Relaxed structures: Fm-3m Ag(110) on Cmc21 Sr2Nb2O7(010)

2 cells of Ag(110) on 1 of Sr2Nb2O7(010), with [001] along [100]; the film is strained by −1.1% and −3.0% in the plane and +2.6% along its normal. The learned potential PET-MAD placed the film on the substrate, for up to three pairs of terminations. DFT then relaxed up to 6 Å on each side of the interface, with the rest of the substrate held and the rest of the film rigid, and the same atoms of each slab alone.

The interface (16 Ag, 8 Nb, 28 O and 8 Sr atoms), relaxed in r2SCAN+rVV10:
60
Lattice="3.9609 0 0 0 5.7132 0 0 0 50.4" pbc="T T F"
O 0.002 1.044 6.672
O 0.003 3.892 7.05
Sr 1.982 2.408 7.361
Nb 0.004 5.456 7.944
O 1.982 5.666 8.326
O 0.002 1.749 9.353
O 0.002 4.607 9.898
Nb 0.012 2.877 10.808
Sr 1.985 0.021 10.96
O 1.982 2.993 11.043
O 0 1.424 12.149
O 0 4.28 12.565
O 1.98 0.142 13.66
Sr 1.98 2.875 13.735
Nb 0 0.006 13.911
O 0 1.74 14.829
O 0 4.558 15.332
O 1.98 2.883 16.384
Nb 0 2.689 16.687
O 0 1.18 17.698
Sr 1.98 5.352 17.855
O 0 3.9 18.1
O 1.98 1.043 19.941
Sr 0 2.495 20.186
O 1.98 4.036 20.342
Nb 1.98 5.546 21.354
O 0 0.026 21.656
O 1.98 1.701 22.709
O 1.98 4.597 23.212
Nb 1.98 2.863 24.13
Sr 0 0.018 24.306
O 0 2.998 24.38
O 1.98 1.424 25.476
O 1.98 4.28 25.891
O 0 0.142 26.994
Sr 0 2.899 27.05
Nb 1.98 0.04 27.202
O 1.98 1.77 28.147
O 1.98 4.618 28.669
O 0 2.887 29.693
Nb 1.98 2.701 30.017
Sr 3.96 5.382 30.74
O 1.98 1.167 30.995
O 1.98 4.005 31.326
Ag 1.974 1.21 33.55
Ag 1.974 4.062 33.619
Ag 3.954 2.629 34.974
Ag 3.954 5.506 34.959
Ag 1.974 1.213 36.47
Ag 1.974 4.072 36.475
Ag 3.954 2.643 37.95
Ag 3.954 5.502 37.946
Ag 1.974 1.217 39.441
Ag 1.974 4.073 39.441
Ag 3.952 2.648 40.909
Ag 3.952 5.504 40.909
Ag 1.971 1.217 42.427
Ag 1.971 4.073 42.427
Ag 3.949 2.645 43.815
Ag 3.949 5.502 43.815

The slab of Cmc21 Sr2Nb2O7(010) alone (8 Nb, 28 O and 8 Sr atoms), relaxed in r2SCAN+rVV10:
44
Lattice="3.9609 0 0 0 5.7132 0 0 0 38.4" pbc="T T F"
O 0.002 1.044 6.853
O 0.003 3.892 7.231
Sr 1.982 2.408 7.542
Nb 0.004 5.456 8.125
O 1.982 5.666 8.507
O 0.002 1.749 9.534
O 0.002 4.607 10.079
Nb 0.012 2.877 10.989
Sr 1.985 0.021 11.141
O 1.982 2.993 11.223
O 0 1.424 12.33
O 0 4.28 12.746
O 1.98 0.142 13.841
Sr 1.98 2.875 13.916
Nb 0 0.006 14.092
O 0 1.74 15.01
O 0 4.558 15.513
O 1.98 2.883 16.565
Nb 0 2.689 16.867
O 0 1.18 17.879
Sr 1.98 5.352 18.035
O 0 3.9 18.281
O 1.98 1.043 20.122
Sr 0 2.495 20.367
O 1.98 4.036 20.523
Nb 1.98 5.546 21.535
O 0 0.026 21.837
O 1.98 1.701 22.89
O 1.98 4.597 23.392
Nb 1.98 2.863 24.31
Sr 0 0.018 24.487
O 0 2.998 24.561
O 1.98 1.424 25.656
O 1.98 4.28 26.072
O 0 0.138 27.175
Sr 0.001 2.881 27.26
Nb 1.982 0.025 27.406
O 1.981 1.741 28.327
O 1.981 4.592 28.853
O 0.001 2.828 29.889
Nb 1.982 2.627 30.271
Sr 0.001 5.286 30.874
O 1.982 1.061 31.167
O 1.981 3.92 31.549

The strained slab of Fm-3m Ag(110) alone (16 Ag atoms), relaxed in r2SCAN+rVV10:
16
Lattice="3.9609 0 0 0 5.7132 0 0 0 24" pbc="T T F"
Ag 1.97 1.223 6.884
Ag 1.97 4.08 6.884
Ag 3.952 2.651 8.272
Ag 3.952 5.508 8.272
Ag 1.973 1.223 9.79
Ag 1.973 4.08 9.79
Ag 3.954 2.65 11.257
Ag 3.954 5.507 11.257
Ag 1.974 1.221 12.742
Ag 1.974 4.078 12.742
Ag 3.953 2.652 14.21
Ag 3.953 5.509 14.21
Ag 1.971 1.221 15.728
Ag 1.971 4.078 15.728
Ag 3.95 2.649 17.116
Ag 3.95 5.506 17.116
